Relaxed structures from a DFT study of a vacancy of In next to interstitial H in InGaAs2 (P-4m2)

They can include metastable forms and reference structures, such as a clean host or a free molecule. Learned potentials proposed many of the starting structures, and made any amorphous part.

A periodic cell (As128Ga64HIn63, charge -2), relaxed in r2SCAN:
256
Lattice="-16.6122 0 11.8448 16.6122 0 11.8448 0 16.6122 -11.8448" pbc="T T T"
As -0.003 14.532 -10.247
Ga -2.08 14.54 -8.878
In -0.003 8.313 -5.916
In -4.153 12.473 -5.91
In -0.006 12.47 -5.915
As -0.003 6.233 -4.319
As -4.148 10.39 -4.317
As -0.005 10.389 -4.319
As 4.145 10.387 -4.319
As -8.306 14.539 -4.321
As -4.143 14.542 -4.311
As -0.031 14.535 -4.318
As 4.15 14.531 -4.333
As 8.301 14.54 -4.322
Ga -2.078 6.243 -2.955
Ga 2.072 6.237 -2.957
Ga -6.226 10.395 -2.957
Ga 6.226 10.388 -2.963
Ga 2.058 14.499 -2.99
Ga 6.22 14.539 -2.957
Ga -6.22 14.552 -2.961
Ga -2.074 10.424 -2.936
Ga 2.065 10.403 -2.944
Ga -2.092 14.656 -2.874
As -2.078 8.323 -1.596
As 2.072 8.314 -1.595
As -6.216 12.468 -1.596
As -2.049 12.498 -1.591
As 2.033 12.464 -1.573
As 6.219 12.461 -1.596
In 0 0 -0.001
In -4.156 4.156 0.002
In -0.003 4.165 0.003
In 4.155 4.157 -0.002
In -8.305 8.306 -0.001
In -4.151 8.322 0.007
In -0.004 8.344 0.009
In 4.149 8.319 0.005
In 8.307 8.306 -0.001
In -8.294 12.464 -0.003
In -4.125 12.492 0.002
In 4.129 12.481 -0.005
In 8.297 12.461 0
In 12.456 12.456 0.002
In -0.023 12.627 0.105
As 0.001 14.865 1.427
As -4.159 2.077 1.599
As -0.003 2.08 1.598
As 4.158 2.077 1.596
As -8.312 6.229 1.601
As -4.156 6.235 1.599
As -0.003 6.247 1.596
As 4.153 6.234 1.598
As 8.311 6.228 1.598
As -12.46 10.378 1.598
As -8.301 10.384 1.598
As -4.146 10.399 1.599
As -0.003 10.43 1.587
As 4.141 10.396 1.6
As 8.3 10.383 1.601
As 12.456 10.377 1.599
As -12.454 14.535 1.596
As -8.289 14.539 1.598
As 4.103 14.524 1.633
As 8.29 14.537 1.6
As 12.454 14.535 1.599
As -4.11 14.565 1.595
Ga -6.186 14.544 2.938
Ga -1.951 14.548 2.883
Ga 1.924 14.537 2.908
Ga -2.08 2.072 2.967
Ga 2.079 2.077 2.958
Ga -6.233 6.228 2.964
Ga -2.078 6.232 2.965
Ga 2.073 6.232 2.963
Ga 6.233 6.232 2.958
Ga -10.379 10.38 2.958
Ga -6.219 10.388 2.961
Ga -2.064 10.395 2.968
Ga 2.056 10.394 2.968
Ga 6.217 10.387 2.96
Ga 10.38 10.384 2.964
Ga 14.534 10.38 2.965
Ga -14.534 14.535 2.958
Ga -10.37 14.537 2.953
Ga 6.198 14.537 2.956
Ga 10.371 14.537 2.96
As -2.077 0 4.334
As 2.074 0 4.318
As -6.23 4.151 4.326
As -2.081 4.153 4.323
As 2.072 4.153 4.322
As 6.235 4.153 4.319
As -10.387 8.305 4.325
As -6.227 8.307 4.326
As -2.077 8.308 4.325
As 2.072 8.307 4.324
As 6.225 8.308 4.325
As 10.385 8.305 4.326
As -14.541 12.459 4.322
As -10.377 12.459 4.319
As -6.221 12.468 4.319
As -2.066 12.48 4.305
As 2.064 12.47 4.318
As 6.223 12.461 4.327
As 10.383 12.461 4.327
As 14.531 12.459 4.323
In -4.162 0 5.936
In 0.008 0 5.937
In 4.152 0 5.916
In -8.31 4.148 5.924
In -4.153 4.139 5.935
In -0.006 4.142 5.929
In 8.316 4.148 5.918
In 4.155 4.157 5.914
In -12.466 8.308 5.927
In -8.307 8.305 5.922
In -4.15 8.299 5.93
In -0.003 8.299 5.929
In 4.146 8.304 5.927
In 8.306 8.307 5.922
In 12.463 8.313 5.93
In -12.457 12.455 5.914
In -8.297 12.464 5.918
In -4.133 12.465 5.908
In -0.006 12.453 5.917
In 4.134 12.464 5.915
In 8.302 12.464 5.924
As -12.463 2.073 7.522
As -8.306 2.073 7.524
As -4.143 2.07 7.534
As -0.031 2.077 7.527
As 4.15 2.081 7.512
As 8.301 2.072 7.523
As 12.458 2.074 7.518
As -12.463 6.227 7.521
As -8.306 6.228 7.523
As -4.148 6.222 7.528
As -0.004 6.223 7.525
As 4.145 6.225 7.526
As 8.306 6.227 7.52
As 12.461 6.225 7.518
As -8.307 10.385 7.52
As -4.151 10.387 7.518
As -0.003 10.379 7.526
As 4.149 10.385 7.522
As 8.306 10.384 7.523
As -4.154 14.538 7.518
As -0.004 14.538 7.516
As 4.149 14.539 7.522
Ga -10.385 2.075 8.88
Ga -6.22 2.06 8.883
Ga 2.058 2.113 8.854
Ga 6.22 2.073 8.888
Ga 10.383 2.077 8.88
Ga -10.386 6.23 8.884
Ga -6.226 6.217 8.888
Ga -2.074 6.188 8.909
Ga 2.065 6.209 8.9
Ga 6.226 6.224 8.882
Ga 10.386 6.232 8.882
Ga -6.227 10.38 8.882
Ga -2.078 10.369 8.89
Ga 2.072 10.375 8.888
Ga 6.226 10.382 8.884
Ga -6.229 14.536 8.88
Ga -2.075 14.532 8.879
Ga 2.069 14.533 8.879
Ga 6.227 14.538 8.88
Ga -2.092 1.956 8.971
As 2.142 0 10.166
As 10.371 0 10.247
As -6.216 4.144 10.249
As -14.538 4.156 10.248
As -10.378 4.153 10.247
As 6.219 4.151 10.249
As 10.378 4.154 10.247
As 14.533 4.158 10.247
As -10.386 8.309 10.247
As -6.227 8.302 10.246
As -2.078 8.29 10.248
As 2.072 8.298 10.25
As 6.226 8.303 10.247
As 10.385 8.31 10.246
As -6.235 12.458 10.247
As -2.079 12.454 10.247
As 2.074 12.456 10.248
As 6.234 12.459 10.247
As -10.36 0 10.251
As -6.164 0 10.265
As 6.186 0 10.263
As -2.049 4.114 10.254
As 2.033 4.148 10.272
As -1.756 0 10.409
H 0.849 0 10.948
In -12.446 0 11.838
In -8.258 0 11.835
In -3.976 0 11.772
In 8.284 0 11.84
In 12.453 0 11.844
In -8.294 4.148 11.842
In -4.124 4.12 11.847
In 4.129 4.131 11.84
In 8.297 4.151 11.845
In 4.148 8.294 11.85
In -0.003 12.448 11.848
In 4.155 12.456 11.843
In 4.118 0 11.909
In -0.023 3.985 11.95
In -4.151 8.29 11.851
In -0.005 8.268 11.854
As 0.001 1.747 13.272
As -4.11 2.047 13.44
As -8.289 2.073 13.443
As 8.29 2.075 13.445
As -4.146 6.213 13.444
As -0.003 6.182 13.432
As 4.141 6.216 13.444
As -0.003 10.365 13.441
As 4.103 2.088 13.478
Ga -1.951 2.065 14.728
Ga -10.369 2.075 14.798
Ga -6.186 2.068 14.783
Ga 1.924 2.075 14.753
Ga 6.198 2.075 14.8
Ga 10.371 2.075 14.804
Ga -6.218 6.224 14.806
Ga -2.064 6.217 14.812
Ga 2.056 6.218 14.813
Ga 6.217 6.225 14.805
Ga 2.073 10.38 14.808
As -2.072 0 16.145
As -10.378 0 16.166
As -6.218 0 16.165
As 2.068 0 16.152
As 6.216 0 16.17
As 10.379 0 16.168
As -6.221 4.144 16.164
As -2.066 4.132 16.15
As 2.064 4.142 16.163
As 6.223 4.151 16.172
As -2.077 8.304 16.169
As 2.072 8.305 16.169
In -4.124 0 17.748
In -0.005 0 17.742
In -8.293 0 17.758
In 4.121 0 17.754
In 8.295 0 17.763
In -4.133 4.148 17.753
In 4.134 4.148 17.76
In -0.006 4.16 17.762
As -0.003 2.074 19.361
Ga -2.075 2.08 20.724
Ga 2.069 2.079 20.724
As -2.08 0 22.091
As 2.08 0 22.091
